Relaxed structures: Cmcm CaSO4(001) on I41/amd ZrSiO4(100)

2 cells of CaSO4(001) on 1 of ZrSiO4(100), with [010] along [001]; the film is strained by −3.1% and −4.9% in the plane and +1.0% along its normal. The learned potential PET-MAD placed the film on the substrate, for up to three pairs of terminations. DFT then relaxed up to 6 Å on each side of the interface, with the rest of the substrate held and the rest of the film rigid, and the same atoms of each slab alone.

The interface (12 Ca, 96 O, 12 S, 12 Si and 12 Zr atoms), relaxed in r2SCAN+rVV10:
144
Lattice="5.9897 0 0 0 6.6055 0 0 0 53.76" pbc="T T F"
O 4.749 3.301 6.679
O 5.731 6.604 6.677
O 3.387 1.187 7.723
O 1.107 2.111 7.722
Si 5.958 3.301 7.737
O 1.106 4.492 7.721
O 3.385 5.413 7.72
Si 4.524 6.603 7.737
Zr 3.065 3.301 7.898
Zr 1.425 6.603 7.897
O 4.981 3.302 9.085
O 5.503 6.604 9.085
O 2.592 3.302 9.935
O 1.899 6.604 9.935
Zr 5.971 0 11.148
Zr 4.512 3.303 11.148
O 4.055 1.22 11.155
O 0.436 2.082 11.156
Si 1.505 3.302 11.152
O 0.436 4.522 11.156
O 4.056 5.385 11.156
Si 2.987 6.604 11.151
O 1.922 0 12.37
O 2.571 3.303 12.37
O 5.565 0 13.237
O 4.917 3.303 13.237
Zr 1.497 0 14.455
Si 4.492 0 14.455
O 3.419 1.218 14.455
O 1.073 2.085 14.455
Si 0 3.303 14.455
Zr 2.995 3.303 14.455
O 1.073 4.521 14.455
O 3.419 5.387 14.455
O 5.565 0 15.673
O 4.917 3.303 15.673
O 1.922 0 16.539
O 2.571 3.303 16.539
Zr 0 0 17.758
Si 2.995 0 17.758
O 4.068 1.218 17.758
O 0.424 2.085 17.758
Si 1.497 3.303 17.758
Zr 4.492 3.303 17.758
O 0.424 4.521 17.758
O 4.068 5.387 17.758
O 1.922 0 18.976
O 2.571 3.303 18.976
O 5.565 0 19.842
O 4.917 3.303 19.842
O 1.063 4.52 21.041
O 3.425 5.389 21.035
Si 4.496 0 21.062
O 3.431 1.224 21.074
O 1.061 2.081 21.076
Zr 2.989 3.31 21.054
Si 5.98 3.303 21.07
Zr 1.503 6.601 21.051
O 4.904 3.328 22.295
O 5.576 6.579 22.283
O 2.541 3.388 23.113
O 1.949 6.538 23.107
Zr 0.028 0.016 24.342
O 4.092 1.181 24.335
O 0.396 2.106 24.291
Si 1.5 3.307 24.364
Zr 4.444 3.282 24.381
O 4.087 5.381 24.441
Si 2.984 6.583 24.375
O 0.407 4.514 24.526
O 1.844 0.099 25.502
O 2.607 3.115 25.516
O 5.12 2.929 26.633
O 5.609 0.562 26.713
Ca 1.827 1.674 27.192
O 3.562 5.263 27.197
S 5.075 1.712 27.522
O 3.771 1.405 28.036
O 1.734 3.886 28.082
Ca 5.603 4.916 28.308
S 2.608 5.07 28.289
O 1.661 6.202 28.439
O 5.986 1.976 28.643
O 3.434 4.879 29.506
O 2.73 1.725 30.582
O 5.871 4.982 30.584
O 4.556 0.534 31.674
S 3.641 1.707 31.717
O 4.566 2.869 31.709
Ca 0.68 1.701 31.782
O 1.608 3.822 31.815
S 0.728 4.998 31.792
Ca 3.71 5.004 31.806
O 1.599 6.182 31.791
O 2.847 1.699 32.97
O 5.842 5.002 32.97
O 0.352 1.721 34.119
O 3.347 5.024 34.119
O 4.582 0.56 35.305
Ca 2.479 1.73 35.304
S 5.473 1.73 35.304
O 4.579 2.902 35.303
O 1.587 3.863 35.305
S 2.478 5.033 35.304
Ca 5.474 5.033 35.304
O 1.584 6.204 35.303
O 0.353 1.719 36.489
O 3.348 5.021 36.489
O 2.849 1.697 37.639
O 5.843 5 37.639
O 4.611 0.517 38.825
Ca 0.721 1.688 38.824
S 3.717 1.688 38.825
O 4.608 2.858 38.824
O 1.616 3.819 38.825
S 0.722 4.991 38.825
Ca 3.715 4.99 38.824
O 1.614 6.161 38.824
O 2.847 1.699 40.009
O 5.842 5.002 40.009
O 0.352 1.721 41.159
O 3.347 5.024 41.159
O 4.589 0.54 42.34
S 5.472 1.718 42.343
O 4.584 2.892 42.339
O 1.594 3.843 42.34
S 2.478 5.021 42.343
O 1.589 6.195 42.339
Ca 2.487 1.716 42.362
Ca 5.482 5.018 42.362
O 0.337 1.72 43.543
O 3.332 5.023 43.543
O 2.865 1.71 44.685
O 5.86 5.013 44.685
Ca 0.704 1.712 45.832
Ca 3.699 5.015 45.832
S 3.663 1.711 45.937
S 0.668 5.014 45.937
O 4.575 0.542 45.951
O 4.573 2.882 45.952
O 1.581 3.845 45.951
O 1.578 6.185 45.952
O 2.765 1.71 47.083
O 5.76 5.012 47.083

The strained slab of Cmcm CaSO4(001) alone (12 Ca, 48 O and 12 S atoms), relaxed in r2SCAN+rVV10:
72
Lattice="5.9897 0 0 0 6.6055 0 0 0 33.6" pbc="T T F"
O 0.483 1.475 6.794
O 3.479 5.242 6.793
O 4.662 2.844 7.641
O 1.669 3.873 7.64
S 5.573 1.703 7.917
S 2.579 5.015 7.916
Ca 2.537 1.728 8.021
Ca 5.533 4.989 8.021
O 4.678 0.549 8.17
O 1.683 6.168 8.168
O 0.383 1.971 9.141
O 3.378 4.747 9.141
O 2.864 1.73 10.311
O 5.859 4.989 10.311
O 4.609 0.536 11.488
Ca 0.719 1.715 11.483
S 3.723 1.715 11.506
O 4.612 2.889 11.523
O 1.621 3.836 11.524
S 0.729 5.007 11.506
Ca 3.714 5.011 11.483
O 1.61 6.189 11.488
O 2.856 1.708 12.691
O 5.85 5.011 12.691
O 0.361 1.73 13.84
O 3.356 5.033 13.84
O 4.59 0.569 15.026
Ca 2.488 1.739 15.025
S 5.481 1.739 15.025
O 4.587 2.91 15.024
O 1.596 3.872 15.026
S 2.486 5.042 15.025
Ca 5.483 5.041 15.025
O 1.593 6.213 15.024
O 0.362 1.728 16.21
O 3.357 5.03 16.21
O 2.857 1.706 17.36
O 5.852 5.008 17.36
O 4.619 0.525 18.546
Ca 0.729 1.696 18.545
S 3.726 1.697 18.546
O 4.617 2.867 18.545
O 1.625 3.828 18.546
S 0.731 5 18.546
Ca 3.724 4.999 18.545
O 1.622 6.17 18.545
O 2.856 1.708 19.73
O 5.85 5.011 19.73
O 0.361 1.73 20.88
O 3.356 5.033 20.88
O 4.598 0.549 22.061
Ca 2.496 1.724 22.084
S 5.481 1.727 22.065
O 4.592 2.901 22.06
O 1.603 3.852 22.061
S 2.486 5.029 22.065
Ca 5.491 5.027 22.084
O 1.597 6.204 22.06
O 0.346 1.729 23.264
O 3.341 5.032 23.264
O 2.874 1.719 24.406
O 5.868 5.022 24.406
Ca 0.713 1.721 25.553
Ca 3.708 5.024 25.553
O 4.584 0.551 25.672
S 3.671 1.72 25.658
O 4.581 2.891 25.673
O 1.589 3.854 25.672
S 0.677 5.023 25.658
O 1.587 6.193 25.673
O 2.773 1.718 26.804
O 5.768 5.021 26.804
